Relaxed point defects in La3CuSiSe7 (P63)

Each is one defect in a periodic cell, named by the atoms that it adds and removes. Nearby atoms may have rearranged, and its site needn't be the most stable one. Unless it was free, the lattice is the bulk crystal's, which may come from another functional.

Se in place of one La atom (Cu4La11Se29Si4, charge -3), loosely relaxed in r2SCAN:
48
Lattice="5.3873 -9.3311 0 -5.3873 -9.3311 0 0 0 -12.2711" pbc="T T T"
La 2.794 -11.519 -12.27
Se 0.426 -2.42 -12.213
Cu 0.036 -0.08 -12.211
Se -3.554 -7.891 -12.15
Se -1.729 -15.402 -11.416
Se -0.079 -6.182 -10.669
Se 1.684 -13.792 -10.641
Se 0.392 -10.351 -10.609
Se -1.923 -13.138 -10.525
Si 0.148 -12.45 -9.734
La 2.434 -7.933 -9.462
La -2.761 -7.206 -9.297
La 0.548 -3.343 -9.271
Se 3.62 -10.778 -9.139
Se -3.069 -10.224 -9.102
Cu -5.268 -9.395 -8.866
Se -0.165 -16.417 -8.682
Se -0.247 -8.305 -7.683
Se 1.992 -5.428 -7.594
Se -1.629 -4.898 -7.606
Se 0.098 -12.435 -7.475
Si 0.018 -6.243 -6.754
La 2.819 -11.429 -6.177
La -2.191 -10.503 -6.166
Se 0.422 -2.336 -6.098
La -0.466 -15.383 -5.988
Cu -5.322 -9.311 -5.984
Se 3.188 -8.524 -6.028
Se -3.418 -7.855 -5.918
Se 0.366 -10.3 -4.559
Se 1.668 -13.708 -4.462
Se -1.926 -13.151 -4.501
Se -0.012 -6.239 -4.51
Si 0.028 -12.354 -3.589
La 2.245 -8.148 -3.087
La 0.508 -3.358 -3.148
Se -0.443 -16.336 -3.033
Se 3.573 -10.856 -3.032
Se -3.189 -10.194 -2.978
Cu 5.378 -9.325 -3.012
La -2.929 -7.204 -2.941
Se 1.824 -5.488 -1.655
Se -1.738 -4.872 -1.489
Se 0.027 -12.277 -1.374
Se -0.372 -8.313 -1.449
Si -0.069 -6.189 -0.665
Se 3.205 -8.623 -0.079
La -2.219 -10.488 -0.024

Se in place of one La atom (Cu4La11Se29Si4, charge -5), relaxed in r2SCAN:
48
Lattice="5.3873 -9.3311 0 -5.3873 -9.3311 0 0 0 -12.2711" pbc="T T T"
La -2.272 -10.488 -12.182
Se 3.017 -8.714 -12.237
Se 0.38 -2.414 -12.147
Cu 5.255 -9.418 -12.029
Se -3.667 -7.937 -11.982
Se -1.965 -13.236 -10.72
Se -0.008 -6.14 -10.569
Se 0.308 -10.425 -10.493
Se 1.768 -13.727 -10.329
Si -0.063 -12.551 -9.711
La 2.317 -8.163 -9.309
La -2.85 -7.141 -9.168
La 0.644 -3.303 -9.207
Se 3.628 -10.855 -9.118
Se -0.388 -16.314 -8.985
Se -3.132 -10.14 -9.008
Cu -5.365 -9.311 -8.986
Se -0.326 -8.22 -7.681
Se 2.012 -5.468 -7.584
Se -1.582 -4.864 -7.527
Se -0.107 -12.541 -7.444
Si 0.043 -6.215 -6.67
Se 3.19 -8.605 -6.231
La -0.61 -15.432 -6.067
La 2.744 -11.488 -6.095
La -2.143 -10.468 -6.005
Cu -5.326 -9.365 -6.029
Se -3.521 -7.806 -5.971
Se 0.48 -2.382 -6.015
Se 0.438 -10.146 -4.929
Se 1.61 -13.833 -4.443
Se 0.044 -6.253 -4.437
Se -1.851 -13.216 -4.253
Se -0.738 -16.664 -3.325
Se 3.567 -11.079 -3.077
Cu -0.075 -0.204 -3.135
La 1.968 -8.484 -3.032
La 0.644 -3.424 -3.031
Si 0.049 -13.124 -2.889
Se -3.198 -10.147 -2.897
La -3.277 -7.063 -2.672
Se 0.193 -11.115 -1.813
Se 2.015 -5.568 -1.428
Se -1.622 -4.831 -1.424
Se -0.539 -8.157 -1.329
Se 0.368 -14.416 -1.129
Si 0.028 -6.111 -0.559
La 2.635 -11.625 -0.014

Se in place of one La atom (Cu4La11Se29Si4, charge -2, atomic moments summing to 0.7 μB), loosely relaxed in r2SCAN:
48
Lattice="5.3873 -9.3311 0 -5.3873 -9.3311 0 0 0 -12.2711" pbc="T T T"
Cu -5.337 -9.414 -12.199
Se -3.552 -7.875 -12.169
Se 0.444 -2.417 -12.205
Se -1.69 -15.413 -11.393
Se 1.699 -13.789 -10.646
Se 0.384 -10.352 -10.61
Se -0.072 -6.191 -10.636
Se -1.93 -13.106 -10.531
Si 0.164 -12.45 -9.737
La 2.323 -8.019 -9.393
La -2.767 -7.199 -9.296
La 0.536 -3.332 -9.237
Se 3.602 -10.797 -9.138
Se -3.095 -10.204 -9.114
Se -0.258 -16.379 -8.865
Cu -5.306 -9.37 -8.948
Se -0.281 -8.299 -7.631
Se 1.994 -5.438 -7.6
Se -1.626 -4.902 -7.584
Se 0.079 -12.444 -7.485
Si 0.028 -6.228 -6.723
La 2.82 -11.45 -6.162
La -2.207 -10.494 -6.156
Se 3.169 -8.524 -6.074
Se 0.426 -2.347 -6.075
La -0.516 -15.369 -6.042
Cu -5.359 -9.327 -6.016
Se -3.493 -7.84 -6.004
Se 0.37 -10.308 -4.562
Se 1.648 -13.727 -4.475
Se -1.926 -13.155 -4.497
Se 0.019 -6.225 -4.475
Si 0.031 -12.358 -3.587
Se -0.442 -16.343 -3.072
La 2.271 -8.169 -3.083
La 0.575 -3.345 -3.094
Se 3.595 -10.872 -3.025
Se -3.168 -10.161 -2.999
Cu 5.386 -9.33 -3.019
La -2.922 -7.179 -2.964
Se -0.343 -8.31 -1.456
Se 1.926 -5.503 -1.502
Se -1.672 -4.874 -1.485
Se 0.033 -12.279 -1.371
Si -0.043 -6.211 -0.625
La 2.802 -11.524 -0.007
La -2.21 -10.461 -0.046
Se 3.225 -8.619 -0.028

Se in place of one La atom (Cu4La11Se29Si4, charge -4, atomic moments summing to 0.7 μB), loosely relaxed in r2SCAN:
48
Lattice="5.3873 -9.3311 0 -5.3873 -9.3311 0 0 0 -12.2711" pbc="T T T"
La 2.782 -11.483 -12.186
La -2.248 -10.499 -12.17
Se 3.104 -8.596 -12.219
Cu 5.335 -9.36 -12.074
Se 0.403 -2.374 -12.137
Se -3.585 -7.912 -12.045
Se -1.956 -13.232 -10.702
Se -0.022 -6.143 -10.568
Se 1.68 -13.722 -10.537
Se 0.33 -10.35 -10.494
Si -0.044 -12.495 -9.748
La 2.308 -8.111 -9.303
La -2.843 -7.124 -9.231
La 0.647 -3.285 -9.192
Se 3.611 -10.818 -9.077
Se -0.379 -16.298 -9.003
Se -3.146 -10.115 -9.003
Cu 0.02 -18.623 -8.93
Se -0.342 -8.23 -7.661
Se 1.978 -5.449 -7.55
Se -0.054 -12.479 -7.47
Se -1.62 -4.847 -7.547
Si -0.009 -6.209 -6.672
La -0.569 -15.393 -6.141
La 2.713 -11.452 -6.07
Se 3.158 -8.547 -6.136
La -2.135 -10.463 -6.009
Se -3.523 -7.828 -5.977
Se 0.444 -2.363 -5.988
Cu -5.375 -9.344 -5.913
Se 0.404 -10.173 -4.75
Se 1.609 -13.836 -4.455
Se -0.047 -6.24 -4.431
Se -1.893 -13.273 -4.318
Se -0.636 -16.67 -3.355
Cu -0.004 -0.227 -3.094
Si -0.026 -13.23 -2.964
Se 3.566 -11.014 -3.012
La 2.018 -8.399 -3.034
La 0.611 -3.418 -3.038
Se -3.137 -10.177 -2.903
La -3.091 -7.11 -2.803
Se 0.203 -11.461 -1.582
Se -0.492 -8.224 -1.356
Se 1.953 -5.556 -1.437
Se -1.654 -4.83 -1.408
Se 0.082 -14.788 -1.337
Si -0.019 -6.152 -0.559

Se in place of one Cu atom (Cu3La12Se29Si4, charge +3), loosely relaxed in r2SCAN:
48
Lattice="5.3873 -9.3311 0 -5.3873 -9.3311 0 0 0 -12.2711" pbc="T T T"
La -0.599 -15.179 -12.247
La 2.677 -11.598 -12.239
La -2.082 -10.569 -12.245
Se 3.137 -8.546 -12.218
Se -3.57 -7.817 -12.218
Se 0.415 -2.321 -12.215
Se 1.612 -13.815 -10.586
Se -1.992 -13.175 -10.593
Se 0.378 -10.367 -10.57
Se 0.004 -6.188 -10.517
Si -0.004 -12.449 -9.689
Se -0.408 -16.327 -9.142
Se 3.573 -10.84 -9.131
Se -3.168 -10.142 -9.121
La 2.244 -8.147 -9.066
La -2.788 -7.2 -9.079
La 0.553 -3.318 -9.082
Cu -0.002 -18.656 -8.972
Se 0.004 -12.449 -7.455
Se -0.331 -8.331 -7.483
Se 1.979 -5.452 -7.505
Se -1.651 -4.887 -7.507
Si -0.002 -6.226 -6.67
La -0.533 -15.317 -6.168
La 2.768 -11.468 -6.144
La -2.225 -10.54 -6.149
Se 3.171 -8.499 -6.014
Se -3.559 -7.839 -6.023
Se 0.385 -2.342 -6.024
Cu -0.001 -0.005 -5.982
Se 1.65 -13.771 -4.473
Se -1.962 -13.238 -4.478
Se 0.32 -10.356 -4.445
Se -0.004 -6.211 -4.414
Si -0.002 -12.453 -3.619
Cu 5.383 -9.329 -3.164
La 2.167 -8.111 -3.119
La -2.717 -7.166 -3.125
La 0.539 -3.387 -3.132
Se -0.396 -16.289 -2.91
Se 3.528 -10.848 -2.948
Se -3.138 -10.172 -2.946
Se 1.954 -5.438 -1.38
Se -1.656 -4.9 -1.377
Se 0.008 -12.455 -1.346
Se -0.317 -8.317 -1.308
Se -0.005 -18.637 -0.762
Si -0.004 -6.206 -0.479

Se in place of one Cu atom (Cu3La12Se29Si4, charge +1), relaxed in r2SCAN:
48
Lattice="5.3873 -9.3311 0 -5.3873 -9.3311 0 0 0 -12.2711" pbc="T T T"
Se 2.991 -8.418 -12.193
Se -3.448 -7.696 -12.199
Se 0.452 -2.583 -12.202
Se 0.001 -18.655 -12.117
Se 1.622 -13.795 -10.64
Se -1.969 -13.183 -10.636
Se 0.363 -10.365 -10.619
Se 0.003 -6.207 -10.545
Si 0.007 -12.445 -9.734
Cu -0.001 -18.655 -9.244
Se 3.56 -10.852 -9.156
La 0.554 -3.326 -9.16
Se -0.407 -16.31 -9.143
Se -3.152 -10.145 -9.144
La 2.242 -8.141 -9.135
La -2.792 -7.19 -9.137
Se 0.011 -12.448 -7.495
Se -0.337 -8.311 -7.52
Se 1.969 -5.459 -7.541
Se -1.637 -4.887 -7.55
Si -0.003 -6.219 -6.661
La -0.544 -15.341 -6.154
La -2.248 -10.523 -6.152
La 2.796 -11.465 -6.143
Se -3.567 -7.836 -6.052
Se 3.172 -8.512 -6.047
Se 0.39 -2.335 -6.046
Cu 0 -0.005 -5.982
Se 1.647 -13.772 -4.504
Se -1.971 -13.216 -4.512
Se 0.326 -10.349 -4.49
Se -0.01 -6.213 -4.413
Si -0.001 -12.443 -3.657
La 2.239 -8.149 -3.116
La -2.798 -7.209 -3.124
La 0.538 -3.325 -3.117
Se -0.398 -16.309 -2.934
Se 3.554 -10.831 -2.925
Se -3.169 -10.166 -2.921
Cu -0.004 -18.653 -2.644
Se 0.012 -12.437 -1.389
Se -0.332 -8.309 -1.396
Se 1.948 -5.464 -1.437
Se -1.661 -4.92 -1.426
Si -0.008 -6.22 -0.52
La -0.594 -15.218 -0.04
La 2.74 -11.56 -0.01
La -2.139 -10.556 -0.018

Se in place of one Cu atom (Cu3La12Se29Si4, charge +2, atomic moments summing to 0.7 μB), relaxed in r2SCAN:
48
Lattice="5.3873 -9.3311 0 -5.3873 -9.3311 0 0 0 -12.2711" pbc="T T T"
La 2.705 -11.577 -12.27
Se 3.011 -8.452 -12.204
Se -3.465 -7.719 -12.208
Se 0.445 -2.528 -12.209
Se 1.621 -13.808 -10.618
Se -1.979 -13.185 -10.612
Se 0.364 -10.367 -10.595
Se 0.005 -6.198 -10.543
Si 0.005 -12.451 -9.719
Se -0.403 -16.322 -9.161
Se 3.574 -10.841 -9.169
Se -3.165 -10.142 -9.159
Cu -0.001 -18.656 -9.057
La 2.24 -8.141 -9.111
La -2.788 -7.19 -9.115
La 0.556 -3.326 -9.13
Se 0.008 -12.45 -7.484
Se -0.336 -8.318 -7.508
Se 1.975 -5.459 -7.533
Se -1.644 -4.884 -7.538
Si -0.003 -6.219 -6.671
La -0.54 -15.332 -6.163
La 2.786 -11.466 -6.157
La -2.24 -10.527 -6.161
Se 3.174 -8.509 -6.03
Se -3.565 -7.84 -6.039
Se 0.387 -2.336 -6.034
Cu 0.001 -0.007 -5.915
Se 1.65 -13.763 -4.504
Se -1.965 -13.217 -4.51
Se 0.326 -10.354 -4.483
Se -0.009 -6.214 -4.421
Si 0 -12.446 -3.646
La 2.213 -8.134 -3.129
La -2.77 -7.191 -3.138
La 0.534 -3.349 -3.135
Se -0.4 -16.294 -2.934
Se 3.538 -10.841 -2.938
Se -3.156 -10.169 -2.938
Cu 5.38 -9.323 -2.735
Se 0.014 -12.443 -1.375
Se -0.321 -8.315 -1.364
Se 1.949 -5.447 -1.422
Se -1.667 -4.918 -1.412
Si -0.007 -6.214 -0.513
Se -0.001 -18.648 -0.194
La -0.594 -15.188 -0.023
La -2.109 -10.575 -0.011

Se in place of one Si atom (Cu4La12Se29Si3, charge +2), relaxed in r2SCAN:
48
Lattice="5.3873 -9.3311 0 -5.3873 -9.3311 0 0 0 -12.2711" pbc="T T T"
Se 3.177 -8.525 -12.158
Se -3.57 -7.806 -12.16
Se 0.41 -2.357 -12.182
Cu -5.367 -9.354 -12.085
Se 1.715 -13.836 -10.762
Se -2.127 -13.219 -10.827
Se 0.388 -10.248 -10.769
Se -0.012 -6.223 -10.525
Se -0.012 -12.445 -9.739
La -2.76 -7.235 -9.154
La 0.499 -3.34 -9.17
Se -0.372 -16.292 -9.117
Se 3.54 -10.835 -9.127
Se -3.165 -10.194 -9.122
Cu 5.381 -9.32 -9.063
La 2.258 -8.102 -9.145
Se -0.324 -8.321 -7.511
Se 1.968 -5.444 -7.542
Se -1.661 -4.897 -7.541
Se 0.019 -12.423 -7.365
Si -0.007 -6.218 -6.667
La -0.568 -15.378 -6.118
La 2.844 -11.457 -6.107
La -2.269 -10.48 -6.111
Se 3.162 -8.511 -6.035
Se -3.57 -7.821 -6.038
Se 0.405 -2.342 -6.044
Cu -0.002 -0.007 -5.983
Se 1.651 -13.763 -4.51
Se -1.957 -13.204 -4.526
Se 0.342 -10.362 -4.509
Se -0.005 -6.204 -4.406
Si 0.007 -12.444 -3.628
La 2.232 -8.14 -3.08
La -2.791 -7.191 -3.08
La 0.55 -3.323 -3.092
Se -0.404 -16.322 -2.979
Se 3.57 -10.832 -2.992
Se -3.171 -10.146 -2.986
Cu -0.001 -18.651 -2.92
Se 0.007 -12.449 -1.383
Se 1.949 -5.443 -1.378
Se -1.676 -4.913 -1.368
Se -0.306 -8.332 -1.349
Si -0.013 -6.228 -0.495
La -0.561 -15.365 -0.081
La 2.83 -11.46 -0.088
La -2.256 -10.484 -0.09

Se in place of one Si atom (Cu4La12Se29Si3, charge +1, atomic moments summing to 0.7 μB), relaxed in r2SCAN:
48
Lattice="5.3873 -9.3311 0 -5.3873 -9.3311 0 0 0 -12.2711" pbc="T T T"
Se 3.171 -8.499 -12.162
Se -3.559 -7.829 -12.163
Se 0.385 -2.344 -12.181
Cu 0.003 -0.007 -12.103
Se 1.773 -13.877 -10.773
Se -2.156 -13.258 -10.807
Se 0.363 -10.194 -10.758
Se -0.009 -6.221 -10.558
Se 0.003 -12.445 -9.731
La 2.259 -8.104 -9.168
La -2.76 -7.236 -9.173
La 0.501 -3.333 -9.19
Se -0.367 -16.299 -9.108
Se 3.531 -10.828 -9.12
Se -3.164 -10.19 -9.11
Cu 5.383 -9.327 -9.061
Se 1.968 -5.437 -7.557
Se -1.662 -4.899 -7.553
Se -0.318 -8.326 -7.519
Se 0.017 -12.43 -7.336
Si -0.003 -6.219 -6.685
La -0.557 -15.362 -6.118
La 2.824 -11.455 -6.107
La -2.264 -10.496 -6.113
Se 3.164 -8.504 -6.023
Se -3.563 -7.825 -6.028
Se 0.396 -2.344 -6.029
Cu -0.001 -0.005 -5.981
Se 1.645 -13.765 -4.492
Se -1.96 -13.206 -4.503
Se 0.333 -10.353 -4.473
Se -0.002 -6.21 -4.431
Si 0.004 -12.442 -3.606
La 2.239 -8.141 -3.067
La -2.788 -7.195 -3.067
La 0.547 -3.327 -3.079
Se -0.396 -16.316 -2.986
Se 3.569 -10.831 -2.993
Se -3.171 -10.152 -2.987
Cu -0.001 -18.651 -2.924
Se 0.006 -12.446 -1.361
Se -0.317 -8.325 -1.384
Se 1.961 -5.453 -1.421
Se -1.655 -4.904 -1.41
Si -0.003 -6.227 -0.535
La -0.545 -15.355 -0.063
La 2.806 -11.449 -0.054
La -2.264 -10.511 -0.062

La in place of one Se atom (Cu4La13Se27Si4, charge +1, atomic moments summing to 1 μB), relaxed in r2SCAN:
48
Lattice="5.3873 -9.3311 0 -5.3873 -9.3311 0 0 0 -12.2711" pbc="T T T"
Se 3.365 -8.447 -12.174
Se -3.363 -7.912 -12.16
Cu -5.236 -9.405 -11.999
Se 0.503 -2.449 -12.045
La -2.734 -13.88 -10.659
Se 1.934 -13.723 -10.597
Se 0.407 -10.33 -10.647
Se -0.048 -6.187 -10.592
Si -0.018 -12.543 -9.953
La 2.16 -8.063 -9.257
Se -0.421 -16.16 -9.223
La -2.79 -7.246 -9.194
Cu -0.034 -18.574 -9.143
Se -3.246 -10.308 -9.147
Se 3.41 -10.635 -9.013
La 0.026 -3.251 -8.998
Se -0.006 -12.435 -7.608
Se 1.918 -5.32 -7.631
Se -0.332 -8.3 -7.535
Se -1.827 -4.976 -7.407
Si -0.034 -6.201 -6.701
La -0.472 -15.256 -6.208
La -2.271 -10.602 -6.199
La 2.659 -11.358 -6.069
Se -3.59 -7.892 -6.103
Cu 5.313 -9.324 -5.991
Se 3.145 -8.38 -6.03
Se 0.286 -2.331 -5.988
Se 1.651 -13.728 -4.474
Se -1.979 -13.24 -4.498
Se 0.122 -6.185 -4.459
Se 0.262 -10.33 -4.414
Si -0.024 -12.448 -3.601
La -2.664 -7.238 -3.182
La 2.368 -8.094 -3.059
La 0.566 -3.303 -3.07
Se -0.255 -16.309 -3.007
Se -3.129 -10.176 -2.97
Se 3.59 -10.794 -2.948
Cu -5.327 -9.319 -2.896
Se -1.633 -4.891 -1.501
Se -0.216 -8.288 -1.449
Se -0.002 -12.48 -1.325
Se 2.04 -5.411 -1.337
Si -0.009 -6.199 -0.594
La -0.109 -15.374 -0.121
La 2.825 -11.394 -0.005
La -2.08 -10.487 -0.018

La in place of one Se atom (Cu4La13Se27Si4, charge +3), loosely relaxed in r2SCAN:
48
Lattice="5.3873 -9.3311 0 -5.3873 -9.3311 0 0 0 -12.2711" pbc="T T T"
Se 3.342 -8.469 -12.151
Se -3.387 -7.843 -12.181
Cu -5.23 -9.365 -11.989
Se 0.609 -2.385 -12.031
Se 0.305 -10.511 -10.728
Se 2.161 -13.811 -10.635
Se 0.18 -6.065 -10.555
La -2.646 -13.315 -10.124
Si 0.248 -12.73 -10.073
Se -0.415 -16.227 -9.232
La 2.162 -8.055 -9.222
La -2.791 -7.348 -9.171
Se -3.33 -10.452 -9.121
Cu 5.299 -9.326 -9.144
Se 3.292 -10.64 -8.987
La -0.256 -3.347 -8.97
Se -0.298 -12.634 -7.822
Se -0.337 -8.368 -7.551
Se 1.86 -5.323 -7.57
Se -1.928 -5.084 -7.344
Si -0.092 -6.27 -6.684
La -0.476 -15.32 -6.193
La -2.305 -10.632 -6.186
Se -3.603 -7.94 -6.129
La 2.652 -11.325 -5.986
Cu 5.288 -9.337 -5.988
Se 3.124 -8.376 -6.025
Se 0.225 -2.356 -6.016
Se 1.639 -13.736 -4.507
Se -1.986 -13.267 -4.533
Se 0.121 -6.212 -4.454
Se 0.233 -10.342 -4.42
Si -0.039 -12.468 -3.626
La -2.652 -7.157 -3.194
Se -3.135 -10.126 -3.097
La 0.593 -3.315 -3.104
Se -0.236 -16.293 -2.971
Se 3.598 -10.776 -2.972
La 2.395 -8.041 -3.043
Cu -5.332 -9.303 -2.92
Se -1.536 -4.848 -1.487
Se -0.143 -8.183 -1.397
Se 0.021 -12.487 -1.35
Se 2.175 -5.275 -1.229
Si 0.131 -6.088 -0.559
La -2.064 -10.317 -0.343
La -0.214 -15.368 -0.09
La 2.86 -11.392 -0.095

La in place of one Se atom (Cu4La13Se27Si4, charge +5), relaxed in r2SCAN:
48
Lattice="5.3873 -9.3311 0 -5.3873 -9.3311 0 0 0 -12.2711" pbc="T T T"
Se 3.126 -8.588 -12.203
Se -3.598 -7.823 -12.168
Se 0.374 -2.395 -12.105
Cu -0.029 -0.059 -12.092
Se 1.633 -13.761 -10.587
Se 0.214 -10.456 -10.629
Se -0.077 -6.167 -10.576
La -1.379 -13.331 -9.637
Cu -5.201 -9.21 -9.482
Si 1.383 -11.869 -9.362
Se -0.522 -16.229 -9.272
La 2.062 -8.014 -9.293
Se -3.163 -10.458 -9.228
La -2.722 -7.244 -9.191
La 0.125 -3.385 -9.161
Se 3.319 -10.765 -8.931
Se 1.995 -5.308 -7.7
Se -0.328 -8.286 -7.534
Se -1.791 -4.934 -7.46
Se 0.167 -12.378 -7.446
Si -0.045 -6.185 -6.711
Se -3.611 -7.868 -6.181
La -0.546 -15.398 -6.066
La -2.296 -10.512 -6.093
Cu 5.308 -9.337 -6.077
Se 3.099 -8.463 -6.103
Se 0.341 -2.335 -6.092
La 2.777 -11.44 -5.861
Se -2.025 -13.238 -4.563
Se 0.091 -6.167 -4.49
Se 1.58 -13.789 -4.388
Se 0.244 -10.375 -4.36
Si -0.113 -12.49 -3.564
La -2.713 -7.192 -3.196
Se -0.383 -16.407 -3.131
Se -3.183 -10.153 -3.06
La 2.182 -8.148 -3.122
La 0.565 -3.356 -3.111
Se 3.564 -10.836 -3.01
Cu 0.002 -0.046 -2.989
Se -1.666 -4.914 -1.502
Se -0.328 -8.295 -1.407
Se -0.173 -12.527 -1.268
Se 1.981 -5.409 -1.321
Si -0.036 -6.201 -0.571
La -0.545 -15.551 -0.414
La 2.751 -11.528 -0.261
La -2.325 -10.368 -0.231

La in place of one Se atom (Cu4La13Se27Si4, charge -1), relaxed in r2SCAN:
48
Lattice="5.3873 -9.3311 0 -5.3873 -9.3311 0 0 0 -12.2711" pbc="T T T"
La 2.849 -11.414 -12.236
La -2.047 -10.497 -12.215
Se 3.372 -8.483 -12.223
Se -3.359 -7.912 -12.18
Cu -5.219 -9.424 -12.044
Se 0.541 -2.465 -12.041
La -2.701 -13.923 -10.602
Se 1.923 -13.715 -10.572
Se 0.444 -10.336 -10.635
Se -0.067 -6.198 -10.583
Si -0.127 -12.574 -10.015
La 2.147 -8.047 -9.276
Se -0.449 -16.094 -9.25
La -2.817 -7.22 -9.233
Cu -0.012 -18.505 -9.135
Se 3.467 -10.604 -9.06
Se -3.243 -10.276 -9.13
La 0.047 -3.288 -8.995
Se -0.043 -12.398 -7.608
Se 1.91 -5.335 -7.584
Se -0.355 -8.285 -7.524
Se -1.834 -4.979 -7.399
Si -0.046 -6.195 -6.683
La -0.5 -15.25 -6.259
La -2.262 -10.578 -6.199
La 2.651 -11.37 -6.137
Se -3.602 -7.875 -6.086
Cu 5.314 -9.326 -5.998
Se 3.136 -8.4 -6.043
Se 0.298 -2.331 -5.973
Se 1.656 -13.731 -4.501
Se -1.969 -13.227 -4.497
Se 0.285 -10.324 -4.423
Se 0.092 -6.19 -4.438
Si -0.004 -12.444 -3.604
Se -0.292 -16.319 -3.052
La 2.365 -8.128 -3.057
La -2.713 -7.229 -3.118
Se 3.603 -10.826 -2.957
Se -3.12 -10.174 -2.961
La 0.597 -3.308 -3.04
Cu -5.327 -9.327 -2.897
Se -1.607 -4.884 -1.482
Se -0.215 -8.289 -1.443
Se 0.007 -12.479 -1.331
Se 2.056 -5.437 -1.334
Si 0.014 -6.202 -0.571
La -0.15 -15.366 -0.122

La in place of one Se atom (Cu4La13Se27Si4, charge -3), loosely relaxed in r2SCAN:
48
Lattice="5.3873 -9.3311 0 -5.3873 -9.3311 0 0 0 -12.2711" pbc="T T T"
Se 3.068 -8.557 -12.259
La 2.774 -11.516 -12.176
La -2.289 -10.512 -12.187
Se -3.616 -7.818 -12.175
Se 0.328 -2.288 -12.215
Cu 5.306 -9.27 -12.014
Se -2.396 -13.347 -11.019
Se 1.616 -13.905 -10.58
Se 0.377 -10.308 -10.616
Se -0.048 -6.273 -10.576
Si 0.09 -12.326 -9.622
La 2.368 -8.156 -9.261
La 0.578 -3.404 -9.264
Se 3.687 -10.822 -9.148
Se -3.229 -10.187 -9.106
La -2.89 -7.213 -9.116
Cu -0.101 -18.101 -8.977
La -1.019 -14.813 -8.977
Se -0.293 -8.33 -7.599
Se -1.685 -4.888 -7.579
Se 0.224 -12.205 -7.323
Se 1.959 -5.409 -7.323
Si -0.094 -6.254 -6.711
La -2.168 -10.534 -6.169
La -0.464 -15.466 -6.108
La 2.86 -11.46 -6.12
Cu -5.341 -9.347 -6.146
Se 3.178 -8.574 -6.024
Se -3.46 -7.898 -5.986
Se 0.463 -2.362 -6.041
Se -1.91 -13.206 -4.479
Se -0.064 -6.253 -4.46
Se 1.707 -13.768 -4.417
Se 0.339 -10.334 -4.408
Si 0.043 -12.445 -3.588
Se -0.393 -16.392 -3.06
La 2.229 -8.246 -3.089
La 0.552 -3.339 -3.086
Se 3.574 -10.902 -2.968
La -2.792 -7.242 -3.036
Se -3.165 -10.202 -2.931
Cu -0.001 -0.055 -2.922
Se 1.903 -5.565 -1.587
Se -0.36 -8.352 -1.389
Se -1.646 -4.914 -1.438
Se 0.014 -12.421 -1.338
Si -0.027 -6.254 -0.547
La -0.668 -15.354 -0.182

La in place of one Se atom (Cu4La13Se27Si4, charge +2, atomic moments summing to 0.6 μB), loosely relaxed in r2SCAN:
48
Lattice="5.3873 -9.3311 0 -5.3873 -9.3311 0 0 0 -12.2711" pbc="T T T"
Se -3.364 -7.867 -12.166
Se 3.361 -8.448 -12.15
Se 0.574 -2.423 -12.063
Cu -5.222 -9.375 -11.976
La -2.816 -13.77 -10.665
Se 0.407 -10.318 -10.673
Se 1.919 -13.734 -10.612
Se -0.001 -6.21 -10.574
Si 0.011 -12.518 -9.932
Cu -0.015 -18.629 -9.157
Se -0.444 -16.203 -9.221
Se -3.215 -10.367 -9.178
La 2.161 -8.147 -9.187
La -2.82 -7.259 -9.177
Se 3.404 -10.671 -9.009
La -0.008 -3.276 -8.959
Se 1.915 -5.343 -7.673
Se -0.016 -12.455 -7.598
Se -0.352 -8.31 -7.536
Se -1.841 -4.996 -7.38
Si -0.04 -6.218 -6.687
La -0.473 -15.268 -6.198
La -2.276 -10.622 -6.198
Se -3.604 -7.914 -6.129
La 2.647 -11.362 -6.041
Cu 5.304 -9.341 -6.003
Se 3.139 -8.393 -6.043
Se 0.271 -2.348 -5.998
Se 1.636 -13.724 -4.462
Se -1.991 -13.258 -4.508
Se 0.148 -6.176 -4.45
Se 0.26 -10.331 -4.413
Si -0.049 -12.446 -3.605
La -2.661 -7.215 -3.222
La 2.388 -8.093 -3.076
La 0.578 -3.293 -3.077
Se -0.248 -16.304 -2.995
Se -3.124 -10.149 -2.986
Se 3.595 -10.79 -2.932
Cu -5.326 -9.314 -2.884
Se -0.199 -8.262 -1.464
Se -1.616 -4.885 -1.494
Se -0.019 -12.458 -1.32
Se 2.052 -5.396 -1.319
Si 0.002 -6.187 -0.583
La -0.135 -15.35 -0.119
La -2.043 -10.368 -0.109
La 2.843 -11.394 0

La in place of one Se atom (Cu4La13Se27Si4, charge +4, atomic moments summing to 0.5 μB), loosely relaxed in r2SCAN:
48
Lattice="5.3873 -9.3311 0 -5.3873 -9.3311 0 0 0 -12.2711" pbc="T T T"
Se 3.137 -8.577 -12.236
Se -3.596 -7.815 -12.185
Se 0.429 -2.394 -12.142
Cu -0.012 -0.059 -12.072
Se 1.627 -13.773 -10.565
Se -0.069 -6.171 -10.583
Se 0.258 -10.522 -10.531
La -1.367 -13.267 -9.688
Se -0.513 -16.206 -9.265
Cu -5.252 -9.251 -9.343
La 2.091 -8.029 -9.292
Si 1.423 -11.945 -9.203
Se -3.122 -10.422 -9.243
La -2.749 -7.22 -9.21
La 0.172 -3.352 -9.176
Se 3.517 -10.653 -9.095
Se 1.973 -5.332 -7.673
Se -0.348 -8.276 -7.551
Se -1.795 -4.909 -7.496
Se 0.008 -12.471 -7.386
Si -0.052 -6.175 -6.729
Se -3.623 -7.867 -6.186
La -0.565 -15.388 -6.088
La -2.311 -10.522 -6.108
Cu 5.297 -9.336 -6.08
Se 3.084 -8.476 -6.11
Se 0.323 -2.336 -6.085
La 2.745 -11.443 -5.964
Se -2.029 -13.238 -4.533
Se 0.057 -6.171 -4.498
Se 1.586 -13.785 -4.402
Se 0.24 -10.372 -4.388
Si -0.1 -12.482 -3.568
La -2.737 -7.198 -3.194
Se -0.392 -16.412 -3.129
Se -3.196 -10.153 -3.053
La 2.181 -8.163 -3.129
La 0.534 -3.354 -3.11
Se 3.526 -10.857 -3.022
Cu -0.027 -0.065 -3.003
Se -1.679 -4.915 -1.491
Se -0.326 -8.294 -1.413
Se -0.145 -12.512 -1.27
Se 1.972 -5.417 -1.347
Si -0.037 -6.199 -0.571
La -0.551 -15.543 -0.392
La 2.776 -11.518 -0.187
La -2.282 -10.348 -0.216
